Relaxed point defects in Al7Te8Sb2 (C2)

Each is one defect in a periodic cell, named by the atoms that it adds and removes. Nearby atoms may have rearranged, and its site needn't be the most stable one. Unless it was free, the lattice is the bulk crystal's, which may come from another functional.

One Te vacancy (Al28Sb8Te31, charge -2), loosely relaxed in r2SCAN+rVV10:
67
Lattice="14.5217 0 0.0135 -7.1973 -7.3422 10.3636 7.1973 -7.3422 -10.3636" pbc="T T T"
Al 8.281 -7.485 -9.805
Al 12.322 -8.002 -9.083
Te 8.063 -5.668 -7.88
Al 18.213 -8.672 -7.832
Sb 15.791 -8.951 -6.789
Al 10.946 -8.166 -6.73
Al 10.492 -5.5 -6.568
Te 5.494 -7.905 -6.005
Sb 12.218 -10.432 -5.593
Te 14.549 -4.779 -5.125
Sb 16.801 -10.941 -4.936
Sb 9.376 -3.624 -4.866
Te 8.923 -7.908 -4.316
Al 4.113 -9.201 -4.13
Al 11.11 -12.074 -3.65
Al 7.874 -10.147 -3.491
Sb 13.178 -8.681 -3.548
Te 2.442 -7.237 -3.398
Al 3.875 -4.994 -3.367
Al 15.102 -2.914 -3.448
Al 10.724 -8.617 -2.575
Te 6.312 -5.737 -2.565
Te 12.88 -2.427 -2.099
Te 5.643 -9.921 -2.044
Te 9.675 -10.932 -1.692
Al 13.835 -10.461 -1.678
Al 6.623 -3.279 -1.652
Te 2.377 -3.622 -1.623
Te 1.843 -10.413 -0.805
Al 1.979 -7.783 -0.835
Te 9.17 -3.057 -0.846
Al 6.167 -7.653 -0.714
Te 3.402 -14.236 -0.614
Te 10.515 -6.84 -0.606
Te 14.511 -6.335 -0.049
Te 7.27 -13.908 0.46
Te 11.249 -14.189 0.603
Al 8.325 -7.598 0.7
Te 3.992 -7.062 0.722
Te 5.428 -3.297 0.713
Te 12.663 -10.356 0.76
Al 12.536 -7.724 0.852
Al 0.67 -10.559 1.632
Al 7.931 -3.231 1.551
Te 12.216 -3.566 1.684
Te 4.76 -11.345 1.896
Te 8.827 -9.848 2.092
Te 1.758 -2.182 2.134
Te 8.234 -5.678 2.532
Al 3.711 -8.979 2.577
Te 12.091 -7.212 3.439
Al 10.672 -4.952 3.391
Al 6.623 -10.384 3.501
Al -0.451 -2.752 3.46
Sb 1.306 -8.936 3.637
Al 10.399 -9.178 4.159
Te 5.547 -8.086 4.322
Sb -2.339 -11 4.91
Te 0.06 -4.618 5.143
Te 8.998 -7.967 6.071
Al 4.018 -9.183 6.23
Sb -1.29 -9.002 6.716
Te 2.49 -7.089 6.94
Te 6.337 -5.523 7.646
Al -3.657 -8.711 7.863
Al 1.972 -7.73 9.533
Al 6.233 -7.452 9.528

One Te vacancy (Al28Sb8Te31, charge -4), loosely relaxed in r2SCAN+rVV10:
67
Lattice="14.5217 0 0.0135 -7.1973 -7.3422 10.3636 7.1973 -7.3422 -10.3636" pbc="T T T"
Al 8.278 -7.574 -9.681
Te 18.431 -6.902 -9.711
Al 12.499 -7.757 -9.505
Al 18.237 -8.763 -7.812
Te 8.158 -5.707 -7.82
Te 12.064 -7.144 -6.953
Sb 15.821 -8.984 -6.771
Al 10.395 -9.088 -6.12
Te 5.51 -7.927 -6.014
Te 14.374 -4.56 -5.27
Sb 16.801 -11.001 -4.971
Sb 9.565 -3.639 -4.863
Te 9.068 -7.802 -4.192
Al 4.013 -9.145 -4.126
Sb 13.317 -8.975 -3.623
Te 16.869 -7.201 -3.499
Al 15.084 -2.859 -3.503
Al 11.14 -12.238 -3.383
Al 7.851 -10.033 -3.343
Al 3.911 -5.113 -3.322
Al 11.004 -8.556 -2.42
Te 6.261 -5.794 -2.249
Te 5.582 -9.757 -2.066
Te 12.868 -2.426 -2.12
Te 2.286 -3.671 -1.671
Te 9.71 -10.818 -1.616
Al 6.556 -3.3 -1.595
Al 13.895 -10.502 -1.545
Al 1.031 -7.819 -0.862
Te 1.877 -10.494 -0.781
Te 9.131 -3.045 -0.833
Te 11.232 -6.824 -0.504
Te 7.243 -13.673 -0.059
Al 5.9 -7.67 -0.138
Al 8.592 -7.616 0.181
Te 3.251 -6.816 0.525
Te 12.65 -10.469 0.812
Te 5.41 -3.048 0.845
Al 13.472 -7.8 0.894
Te 4.793 -10.82 1.626
Al 0.634 -10.583 1.569
Al 7.984 -3.277 1.601
Te 12.234 -3.653 1.691
Te 8.934 -9.716 2.08
Te 1.655 -2.415 2.124
Te 8.291 -5.765 2.269
Al 3.508 -8.56 2.427
Al 3.376 -12.252 3.393
Al 6.667 -10.042 3.352
Al 10.63 -5.099 3.357
Te -2.355 -7.202 3.54
Al -0.553 -2.831 3.519
Sb 1.204 -9.018 3.626
Al 10.507 -9.154 4.15
Te 5.445 -7.816 4.205
Sb 4.938 -3.633 4.879
Sb -2.284 -11.021 4.998
Te 0.162 -4.546 5.272
Te 9.009 -7.948 6.04
Al 4.128 -9.107 6.128
Sb -1.289 -8.999 6.789
Te 2.478 -7.138 6.941
Al -3.71 -8.788 7.821
Te 6.373 -5.645 7.813
Al 2.032 -7.755 9.488
Al 6.241 -7.553 9.636
Te -3.903 -6.912 9.7

One Te vacancy (Al28Sb8Te31, charge +1, atomic moments summing to 0.4 μB), relaxed in r2SCAN+rVV10:
67
Lattice="14.5217 0 0.0135 -7.1973 -7.3422 10.3636 7.1973 -7.3422 -10.3636" pbc="T T T"
Al 8.301 -7.583 -9.692
Al 12.517 -7.721 -9.486
Al 18.189 -8.689 -7.851
Te 8.157 -5.683 -7.834
Al 10.578 -4.968 -6.959
Te 12.061 -7.171 -6.915
Sb 15.795 -8.896 -6.741
Al 10.37 -9.125 -6.216
Te 5.533 -7.882 -6.104
Te 14.661 -4.633 -5.266
Sb 16.753 -10.911 -4.901
Sb 9.554 -3.62 -4.887
Al 4.076 -9.121 -4.288
Te 8.932 -7.892 -4.335
Sb 13.181 -8.937 -3.665
Al 7.851 -10.161 -3.454
Te 16.903 -7.14 -3.479
Al 15.135 -2.855 -3.469
Al 3.911 -4.944 -3.406
Al 10.787 -8.706 -2.575
Te 6.343 -5.632 -2.517
Te 5.519 -9.713 -2.06
Te 12.911 -2.503 -2.08
Al 13.82 -10.547 -1.655
Te 9.637 -10.927 -1.631
Te 2.382 -3.633 -1.65
Al 6.582 -3.166 -1.604
Al 3.085 -8.316 -1.27
Te 1.808 -10.533 -0.774
Te 9.127 -3.021 -0.803
Te 10.629 -6.787 -0.694
Te 3.322 -14.194 -0.625
Al 6.142 -7.489 -0.636
Te 7.307 -13.629 0.093
Te 11.248 -14.203 0.618
Al 8.363 -7.473 0.641
Te 3.886 -6.794 0.696
Te 12.694 -10.519 0.779
Te 5.407 -3.023 0.812
Al 11.418 -8.303 1.271
Al 7.949 -3.167 1.611
Te 4.873 -10.92 1.651
Al 0.687 -10.542 1.661
Te 12.122 -3.626 1.662
Te 8.997 -9.688 2.081
Te 1.626 -2.477 2.082
Te 8.19 -5.633 2.523
Al 3.72 -8.697 2.582
Al 10.611 -4.94 3.434
Al 6.658 -10.156 3.473
Te -2.387 -7.138 3.478
Al -0.603 -2.851 3.457
Sb 1.33 -8.947 3.681
Al 10.452 -9.109 4.3
Te 5.565 -7.896 4.359
Sb -2.254 -10.933 4.917
Sb 4.943 -3.617 4.913
Te -0.107 -4.623 5.253
Te 9 -7.875 6.121
Al 4.136 -9.14 6.241
Sb -1.276 -8.904 6.743
Te 2.448 -7.177 6.932
Al 3.927 -4.971 6.973
Te 6.368 -5.674 7.804
Al -3.663 -8.702 7.863
Al 2.025 -7.721 9.507
Al 6.252 -7.589 9.658

One Te vacancy (Al28Sb8Te31, charge -1, atomic moments summing to 0.4 μB), loosely relaxed in r2SCAN+rVV10:
67
Lattice="14.5217 0 0.0135 -7.1973 -7.3422 10.3636 7.1973 -7.3422 -10.3636" pbc="T T T"
Al 8.248 -7.507 -9.822
Al 12.309 -7.916 -9.145
Te 8.053 -5.693 -7.895
Al 18.198 -8.665 -7.823
Sb 15.789 -8.952 -6.748
Al 10.509 -5.475 -6.71
Al 10.777 -8.31 -6.631
Te 5.497 -7.906 -6.013
Sb 12.214 -10.492 -5.585
Te 14.544 -4.783 -5.126
Sb 16.809 -10.949 -4.913
Sb 9.426 -3.694 -4.876
Te 9.004 -7.833 -4.403
Al 4.114 -9.193 -4.135
Al 7.922 -10.12 -3.574
Sb 13.202 -8.701 -3.578
Te 2.454 -7.228 -3.398
Al 3.893 -4.995 -3.365
Al 15.098 -2.923 -3.44
Al 10.768 -8.587 -2.582
Te 6.33 -5.699 -2.503
Te 5.716 -9.877 -2.097
Te 12.869 -2.452 -2.087
Te 9.671 -10.887 -1.727
Al 13.843 -10.474 -1.686
Te 2.387 -3.628 -1.623
Al 6.591 -3.231 -1.602
Te 1.855 -10.412 -0.82
Al 1.979 -7.779 -0.837
Te 9.139 -3.037 -0.806
Al 6.175 -7.644 -0.687
Te 3.374 -14.22 -0.61
Te 10.516 -6.827 -0.609
Te 14.511 -6.333 -0.05
Te 7.271 -13.85 0.519
Te 11.238 -14.172 0.619
Al 8.336 -7.608 0.713
Te 3.99 -7.055 0.726
Te 12.668 -10.362 0.75
Te 5.388 -3.218 0.794
Al 12.542 -7.726 0.85
Al 0.678 -10.574 1.611
Al 7.92 -3.231 1.602
Te 12.173 -3.57 1.679
Te 4.793 -11.308 1.834
Te 8.849 -9.853 2.102
Te 1.71 -2.237 2.086
Te 8.214 -5.688 2.544
Al 3.715 -8.965 2.578
Te 12.098 -7.211 3.439
Al 10.656 -4.964 3.403
Al -0.496 -2.772 3.44
Al 6.639 -10.38 3.501
Sb 1.317 -9.001 3.653
Al 10.417 -9.181 4.172
Te 5.546 -8.09 4.332
Sb -2.311 -10.995 4.923
Te 0.111 -4.621 5.107
Te 9 -7.974 6.081
Al 4.026 -9.202 6.237
Sb -1.28 -8.983 6.728
Al 3.904 -4.768 6.727
Te 2.472 -7.115 6.963
Te 6.331 -5.541 7.647
Al -3.653 -8.721 7.862
Al 6.2 -7.469 9.519
Al 1.959 -7.719 9.57

One Te vacancy (Al28Sb8Te31, charge -3, atomic moments summing to 0.3 μB), relaxed in r2SCAN+rVV10:
67
Lattice="14.5217 0 0.0135 -7.1973 -7.3422 10.3636 7.1973 -7.3422 -10.3636" pbc="T T T"
Al 8.281 -7.599 -9.683
Te 18.435 -6.887 -9.711
Al 12.494 -7.76 -9.505
Al 18.227 -8.741 -7.809
Te 8.163 -5.716 -7.832
Al 10.572 -4.941 -6.96
Te 12.059 -7.167 -6.944
Sb 15.818 -8.946 -6.746
Al 10.408 -9.131 -6.14
Te 5.537 -7.937 -6.032
Te 14.426 -4.618 -5.226
Sb 16.814 -10.951 -4.929
Sb 9.536 -3.633 -4.886
Te 9.044 -7.861 -4.231
Al 4.049 -9.112 -4.131
Sb 13.294 -8.951 -3.565
Te 16.905 -7.177 -3.52
Al 15.086 -2.87 -3.477
Al 7.878 -10.113 -3.393
Al 3.887 -5.056 -3.407
Al 10.942 -8.606 -2.42
Te 6.283 -5.715 -2.406
Te 5.629 -9.757 -2.069
Te 12.858 -2.465 -2.106
Te 2.327 -3.672 -1.674
Te 9.701 -10.884 -1.622
Al 6.56 -3.242 -1.608
Al 13.891 -10.541 -1.538
Al 1.063 -7.757 -0.911
Te 1.881 -10.453 -0.792
Te 9.124 -3.052 -0.814
Te 10.983 -6.874 -0.48
Al 5.986 -7.567 -0.435
Te 7.243 -13.677 -0.047
Al 8.48 -7.559 0.463
Te 3.47 -6.884 0.492
Te 12.673 -10.397 0.819
Te 5.411 -3.058 0.83
Al 13.428 -7.687 0.891
Te 4.82 -10.884 1.637
Al 0.659 -10.599 1.561
Al 7.973 -3.237 1.621
Te 12.193 -3.65 1.688
Te 8.889 -9.737 2.09
Te 1.663 -2.453 2.112
Al 3.575 -8.612 2.437
Te 8.252 -5.708 2.423
Al 6.649 -10.125 3.419
Al 10.647 -5.052 3.422
Te -2.388 -7.181 3.539
Al -0.558 -2.854 3.493
Sb 1.239 -8.993 3.592
Al 10.474 -9.113 4.153
Te 5.478 -7.87 4.243
Sb -2.288 -10.963 4.945
Sb 4.975 -3.632 4.903
Te 0.093 -4.6 5.247
Te 8.989 -7.946 6.061
Al 4.116 -9.137 6.152
Sb -1.291 -8.949 6.761
Te 2.473 -7.166 6.94
Al 3.951 -4.934 6.969
Al -3.701 -8.763 7.821
Te 6.374 -5.67 7.819
Al 2.034 -7.755 9.5
Al 6.236 -7.58 9.646
Te -3.907 -6.9 9.71

One interstitial Al atom (Al29Sb8Te32, charge +1), loosely relaxed in r2SCAN+rVV10:
69
Lattice="14.5217 0 0.0135 -7.1973 -7.3422 10.3636 7.1973 -7.3422 -10.3636" pbc="T T T"
Al 8.279 -7.539 -9.714
Al 12.477 -7.69 -9.5
Al 18.147 -8.661 -7.8
Te 8.104 -5.642 -7.848
Te 12.015 -7.186 -6.909
Al 10.54 -4.966 -6.942
Sb 15.754 -8.914 -6.717
Al 10.358 -9.148 -6.197
Te 5.472 -7.922 -5.998
Te 14.549 -4.678 -5.2
Sb 16.736 -10.94 -4.904
Sb 9.508 -3.572 -4.898
Te 8.931 -7.942 -4.306
Al 4.022 -9.155 -4.125
Sb 13.197 -8.998 -3.723
Al 7.893 -10.232 -3.457
Al 15.129 -2.869 -3.468
Te 2.388 -7.154 -3.383
Al 3.897 -4.951 -3.4
Al 10.843 -8.701 -2.566
Te 6.357 -5.633 -2.57
Te 5.652 -9.87 -2.11
Te 12.904 -2.503 -2.067
Te 2.41 -3.575 -1.651
Te 9.675 -10.935 -1.63
Al 13.86 -10.519 -1.636
Al 6.576 -3.171 -1.631
Te 1.873 -10.312 -0.798
Al 2.071 -7.672 -0.786
Al 6.312 -7.618 -0.796
Te 9.113 -2.995 -0.796
Te 3.288 -14.156 -0.662
Te 10.69 -6.8 -0.714
Te 7.278 -13.601 0.086
Al 8.476 -7.567 0.605
Te 4.17 -6.88 0.623
Te 0.309 -6.289 0.591
Te 11.244 -14.168 0.668
Te 12.683 -10.291 0.785
Te 5.384 -2.988 0.783
Al 12.608 -7.652 0.924
Al 0.68 -10.523 1.592
Al 7.917 -3.178 1.612
Te 4.863 -10.972 1.669
Te 12.071 -3.586 1.664
Te 8.894 -9.79 2.061
Te 1.579 -2.433 2.101
Te 8.156 -5.67 2.447
Al 3.795 -8.694 2.537
Al 2.101 -5.692 3.412
Al 10.55 -4.96 3.398
Al 6.686 -10.217 3.466
Te 12.047 -7.158 3.474
Al -0.668 -2.83 3.452
Sb 1.368 -8.903 3.605
Al 10.406 -9.154 4.166
Te 5.597 -7.941 4.362
Sb -2.295 -10.941 4.9
Sb 4.88 -3.727 4.855
Te -0.078 -4.694 5.178
Te 8.996 -7.913 6.056
Al 4.153 -9.161 6.235
Sb -1.271 -8.914 6.701
Te 2.501 -7.175 6.968
Al 3.99 -4.982 7.022
Al -3.658 -8.665 7.807
Te 6.43 -5.658 7.86
Al 2.014 -7.701 9.55
Al 6.216 -7.6 9.678

One interstitial Al atom (Al29Sb8Te32, charge +3), relaxed in r2SCAN+rVV10:
69
Lattice="14.5217 0 0.0135 -7.1973 -7.3422 10.3636 7.1973 -7.3422 -10.3636" pbc="T T T"
Al 8.247 -7.554 -9.695
Al 12.476 -7.655 -9.498
Al 18.171 -8.704 -7.789
Te 8.037 -5.66 -7.82
Te 11.995 -7.152 -6.907
Al 10.472 -4.98 -6.93
Sb 15.779 -8.929 -6.686
Al 10.387 -9.191 -6.24
Te 5.536 -8.066 -5.996
Te 14.57 -4.672 -5.212
Sb 16.704 -10.952 -4.834
Sb 9.467 -3.603 -4.841
Te 8.883 -8.096 -4.325
Al 4.031 -9.193 -4.11
Sb 13.192 -8.948 -3.687
Al 15.112 -2.87 -3.473
Te 2.425 -7.163 -3.405
Al 3.928 -4.98 -3.392
Al 7.859 -10.352 -3.347
Al 10.808 -8.738 -2.568
Te 6.396 -5.653 -2.582
Te 5.608 -9.923 -2.063
Te 12.902 -2.519 -2.055
Te 2.448 -3.544 -1.683
Te 9.714 -11.006 -1.613
Al 13.839 -10.536 -1.65
Al 6.709 -3.242 -1.57
Te 1.841 -10.327 -0.759
Al 1.995 -7.681 -0.814
Al 6.245 -7.621 -0.755
Te 9.182 -2.975 -0.753
Te 10.61 -6.827 -0.716
Te 3.257 -14.087 -0.624
Te 7.217 -13.564 -0.026
Te 0.17 -6.234 0.304
Al 8.423 -7.578 0.624
Te 4.072 -6.793 0.604
Te 11.244 -14.177 0.706
Te 12.588 -10.337 0.765
Al 12.63 -7.694 0.77
Te 5.418 -2.963 0.751
Al 0.548 -10.587 1.561
Te 12.068 -3.656 1.648
Te 4.752 -10.88 1.724
Al 7.933 -3.191 1.654
Te 1.639 -2.458 2.018
Te 8.856 -9.806 2.055
Te 8.193 -5.689 2.485
Al 3.825 -8.53 2.553
Al -0.598 -2.922 3.332
Te 12.019 -7.208 3.402
Al 6.648 -10.203 3.483
Al 10.555 -4.898 3.461
Sb 1.404 -9.019 3.579
Al 10.34 -9.234 4.186
Te 5.589 -7.91 4.409
Sb -2.297 -10.977 4.866
Sb 5.013 -3.643 4.865
Al -0.206 -7.375 5.024
Te 0.409 -4.745 4.996
Te 8.956 -7.886 6.016
Al 4.148 -9.201 6.246
Sb -1.409 -9.032 6.782
Al 3.991 -4.969 6.929
Te 2.485 -7.211 6.979
Al -3.804 -8.546 7.846
Te 6.402 -5.675 7.854
Al 2.001 -7.668 9.596
Al 6.198 -7.599 9.681

One interstitial Al atom (Al29Sb8Te32, charge -1, atomic moments summing to 0.7 μB), loosely relaxed in r2SCAN+rVV10:
69
Lattice="14.5217 0 0.0135 -7.1973 -7.3422 10.3636 7.1973 -7.3422 -10.3636" pbc="T T T"
Al 8.369 -7.451 -9.689
Al 12.522 -7.691 -9.49
Al 18.202 -8.724 -7.816
Te 11.951 -7.203 -6.934
Al 10.473 -4.98 -6.783
Sb 15.812 -8.919 -6.695
Al 10.32 -9.201 -6.24
Te 5.536 -7.999 -6.037
Te 14.536 -4.691 -5.192
Sb 16.778 -10.972 -4.901
Te 8.872 -8.01 -4.337
Sb 9.875 -4.16 -4.324
Al 4.094 -9.211 -4.153
Sb 13.14 -8.937 -3.698
Al 7.835 -10.303 -3.49
Te 2.49 -7.197 -3.457
Al 3.984 -4.993 -3.505
Al 15.172 -2.881 -3.478
Al 10.754 -8.714 -2.571
Te 6.379 -5.604 -2.509
Te 5.638 -9.853 -2.067
Te 13.032 -2.456 -1.995
Te 9.657 -11.002 -1.687
Al 13.823 -10.542 -1.688
Te 2.52 -3.616 -1.742
Al 6.651 -3.137 -1.541
Te 1.834 -10.356 -0.879
Al 1.94 -7.703 -0.882
Al 6.102 -7.567 -0.711
Te 10.466 -6.856 -0.69
Te 9.181 -3.018 -0.695
Te 14.314 -6.303 -0.457
Te 7.447 -13.651 0.399
Al 8.272 -7.582 0.65
Te 11.323 -14.215 0.669
Te 12.595 -10.366 0.695
Te 3.929 -6.88 0.69
Al 12.515 -7.713 0.787
Te 5.403 -2.996 0.828
Al 0.613 -10.41 1.511
Te 12.091 -3.666 1.665
Al 7.925 -3.19 1.674
Te 4.723 -10.989 1.76
Te 8.774 -9.818 2.009
Te 1.585 -2.422 2.012
Te 0.882 -12.865 2.547
Te 8.118 -5.682 2.516
Al 3.597 -8.721 2.627
Sb 1.048 -8.439 3.179
Te 12.033 -7.247 3.391
Al 10.563 -5.025 3.403
Al -0.597 -2.937 3.437
Al 6.613 -10.243 3.478
Al 10.408 -9.275 4.072
Te 5.474 -8.016 4.414
Sb -2.386 -11.207 4.609
Sb 4.939 -3.651 4.879
Al 0.386 -10.351 5.035
Te 0.031 -4.757 5.137
Te 9.075 -7.957 5.991
Al 4.133 -9.322 6.334
Sb -1 -8.723 6.917
Al 3.973 -5.039 6.943
Te 2.504 -7.272 6.976
Al -3.539 -8.732 7.692
Te 6.434 -5.679 7.785
Al 2.058 -7.713 9.574
Te -3.805 -6.876 9.616
Al 6.341 -7.539 9.684

One interstitial Al atom (Al29Sb8Te32, charge -3), loosely relaxed in r2SCAN+rVV10:
69
Lattice="14.5217 0 0.0135 -7.1973 -7.3422 10.3636 7.1973 -7.3422 -10.3636" pbc="T T T"
Al 8.257 -7.454 -9.599
Te 18.453 -6.859 -9.618
Al 12.478 -7.691 -9.468
Al 18.361 -8.718 -7.681
Te 12.01 -7.152 -6.916
Al 10.517 -4.903 -6.773
Sb 15.873 -8.868 -6.732
Al 10.348 -9.121 -6.159
Te 5.662 -7.89 -6.067
Te 14.478 -4.697 -5.097
Sb 16.798 -10.85 -4.853
Sb 9.611 -3.811 -4.617
Al 4.278 -9.157 -4.303
Te 8.954 -7.866 -4.276
Al 7.864 -10.171 -3.563
Sb 13.171 -8.906 -3.645
Te 2.642 -7.23 -3.524
Al 3.992 -5 -3.371
Al 15.073 -2.985 -3.272
Te 13.58 -12.904 -2.45
Al 10.806 -8.62 -2.474
Te 6.435 -5.636 -2.487
Te 5.677 -9.834 -2.105
Te 12.887 -2.457 -1.914
Te 9.632 -10.893 -1.662
Te 2.468 -3.67 -1.574
Al 6.612 -3.163 -1.578
Al 13.806 -10.404 -1.545
Te 14.347 -6.416 -1.161
Al 2.017 -7.672 -0.979
Te 1.858 -10.327 -0.842
Te 9.144 -3 -0.751
Al 6.21 -7.607 -0.697
Te 3.278 -14.165 -0.619
Te 10.579 -6.838 -0.514
Te 7.265 -13.629 0.036
Te 4.005 -6.855 0.622
Al 8.355 -7.576 0.739
Te 12.595 -10.275 0.831
Te 5.43 -2.985 0.834
Al 12.57 -7.562 1.218
Al 0.626 -10.382 1.547
Al 0.316 -6.536 1.498
Te 4.789 -10.925 1.746
Te 12.023 -3.701 1.711
Al 7.97 -3.158 1.658
Te 1.708 -2.346 2.065
Te 8.807 -9.811 2.189
Te 0.924 -12.836 2.551
Al 3.647 -8.646 2.576
Te 8.07 -5.64 2.555
Al -0.035 -4.305 2.689
Sb 1.133 -8.49 3.276
Al 10.5 -4.964 3.496
Al 6.593 -10.227 3.563
Te 11.786 -7.208 3.814
Al 10.242 -9.221 4.365
Te 5.497 -7.969 4.427
Sb 4.919 -3.612 4.938
Sb -2.31 -10.913 4.96
Te 0.086 -4.77 5.256
Al 4.105 -9.296 6.314
Te 8.851 -8.012 6.268
Sb -1.286 -8.898 6.775
Te 2.522 -7.227 7.01
Al 3.933 -4.964 7.007
Al -3.677 -8.725 7.903
Al 2.067 -7.703 9.585
Al 6.241 -7.507 9.727

One interstitial Al atom (Al29Sb8Te32, charge +2, atomic moments summing to 0.5 μB), relaxed in r2SCAN+rVV10:
69
Lattice="14.5217 0 0.0135 -7.1973 -7.3422 10.3636 7.1973 -7.3422 -10.3636" pbc="T T T"
Al 8.273 -7.554 -9.738
Al 12.491 -7.684 -9.525
Te 8.088 -5.687 -7.853
Al 18.16 -8.676 -7.791
Al 10.527 -5 -6.956
Te 12.038 -7.175 -6.944
Sb 15.769 -8.929 -6.696
Al 10.363 -9.14 -6.226
Te 5.48 -7.923 -5.996
Te 14.532 -4.702 -5.198
Sb 16.73 -10.945 -4.858
Sb 9.508 -3.654 -4.869
Te 8.968 -7.876 -4.327
Al 4.035 -9.162 -4.125
Sb 13.208 -8.946 -3.691
Al 15.093 -2.901 -3.461
Al 7.885 -10.132 -3.413
Te 2.382 -7.188 -3.379
Al 3.875 -5.004 -3.376
Al 10.836 -8.667 -2.57
Te 6.342 -5.684 -2.553
Te 5.629 -9.871 -2.084
Te 12.883 -2.521 -2.056
Al 13.848 -10.54 -1.656
Te 2.401 -3.582 -1.652
Te 9.687 -10.916 -1.648
Al 6.654 -3.282 -1.55
Te 1.865 -10.37 -0.8
Al 1.986 -7.72 -0.795
Te 9.152 -3.005 -0.761
Te 3.288 -14.124 -0.671
Al 6.225 -7.625 -0.722
Te 10.617 -6.818 -0.664
Te 7.243 -13.591 -0.03
Te 0.16 -6.279 0.328
Al 8.414 -7.585 0.646
Te 4.051 -6.825 0.635
Te 11.236 -14.18 0.673
Te 12.616 -10.368 0.764
Al 12.615 -7.724 0.825
Te 5.394 -2.992 0.782
Al 0.597 -10.623 1.533
Te 4.807 -10.925 1.681
Te 12.098 -3.614 1.687
Al 7.922 -3.199 1.652
Te 1.626 -2.415 2.033
Te 8.869 -9.826 2.06
Al 3.82 -8.614 2.542
Te 8.194 -5.685 2.502
Te 12.016 -7.223 3.425
Al -0.601 -2.782 3.393
Al 6.661 -10.238 3.474
Al 10.58 -4.922 3.452
Sb 1.414 -9.087 3.558
Al 10.354 -9.235 4.185
Te 5.594 -7.946 4.384
Sb -2.346 -11.047 4.869
Sb 4.965 -3.62 4.873
Al -0.094 -7.354 5.116
Te 0.265 -4.554 5.083
Te 8.956 -7.93 6.036
Al 4.146 -9.21 6.229
Sb -1.398 -9.128 6.772
Al 3.95 -4.939 6.938
Te 2.494 -7.207 6.964
Al -3.776 -8.63 7.836
Te 6.374 -5.667 7.824
Al 2.005 -7.702 9.563
Al 6.204 -7.592 9.658

One interstitial Al atom (Al29Sb8Te32, charge -2, atomic moments summing to 0.4 μB), loosely relaxed in r2SCAN+rVV10:
69
Lattice="14.5217 0 0.0135 -7.1973 -7.3422 10.3636 7.1973 -7.3422 -10.3636" pbc="T T T"
Al 8.251 -7.55 -9.606
Te 18.46 -6.851 -9.618
Al 12.481 -7.69 -9.475
Al 18.38 -8.683 -7.643
Te 12.011 -7.158 -6.906
Al 10.507 -4.948 -6.902
Sb 15.89 -8.893 -6.721
Al 10.347 -9.155 -6.177
Te 5.558 -7.787 -5.942
Te 14.459 -4.697 -5.099
Sb 16.839 -10.871 -4.851
Sb 9.553 -3.635 -4.8
Te 8.934 -7.891 -4.316
Al 4.172 -9.067 -4.183
Sb 13.163 -8.905 -3.633
Al 7.813 -10.158 -3.529
Al 11.149 -12.291 -3.359
Al 3.955 -5.024 -3.373
Al 15.117 -2.908 -3.375
Te 2.488 -7.19 -3.296
Al 10.767 -8.643 -2.509
Te 6.405 -5.625 -2.453
Te 5.651 -9.785 -2.046
Te 12.907 -2.449 -1.995
Te 9.62 -10.907 -1.671
Al 13.827 -10.454 -1.577
Te 2.433 -3.633 -1.618
Al 6.618 -3.146 -1.576
Te 14.046 -6.396 -1.104
Te 1.839 -10.276 -0.779
Te 9.16 -2.99 -0.754
Al 1.785 -7.604 -0.673
Te 3.259 -14.175 -0.609
Al 6.161 -7.567 -0.635
Te 10.463 -6.848 -0.571
Te 7.245 -13.618 0.005
Te 3.975 -6.801 0.705
Te 12.604 -10.296 0.803
Al 8.304 -7.577 0.773
Te 5.442 -2.982 0.837
Al 12.644 -7.616 0.855
Al 0.616 -10.397 1.589
Al 0.498 -6.716 1.648
Te 4.827 -10.927 1.715
Te 12.093 -3.635 1.693
Al 7.985 -3.169 1.662
Te 1.72 -2.438 2.061
Te 8.835 -9.816 2.164
Te 0.895 -12.899 2.511
Al 3.696 -8.656 2.575
Te 8.151 -5.633 2.584
Al -0.021 -4.385 2.737
Al 6.627 -10.233 3.549
Te 11.985 -7.191 3.503
Al 10.606 -4.934 3.466
Sb 1.29 -8.878 3.638
Al 10.39 -9.17 4.245
Te 5.555 -7.941 4.386
Sb 4.932 -3.62 4.931
Sb -2.275 -10.933 4.968
Te -0.034 -4.756 5.32
Te 8.962 -7.955 6.139
Al 4.149 -9.184 6.288
Sb -1.285 -8.887 6.772
Te 2.519 -7.197 7.017
Al -3.673 -8.696 7.883
Te 6.406 -5.599 7.896
Al 2.062 -7.694 9.599
Al 6.231 -7.529 9.723
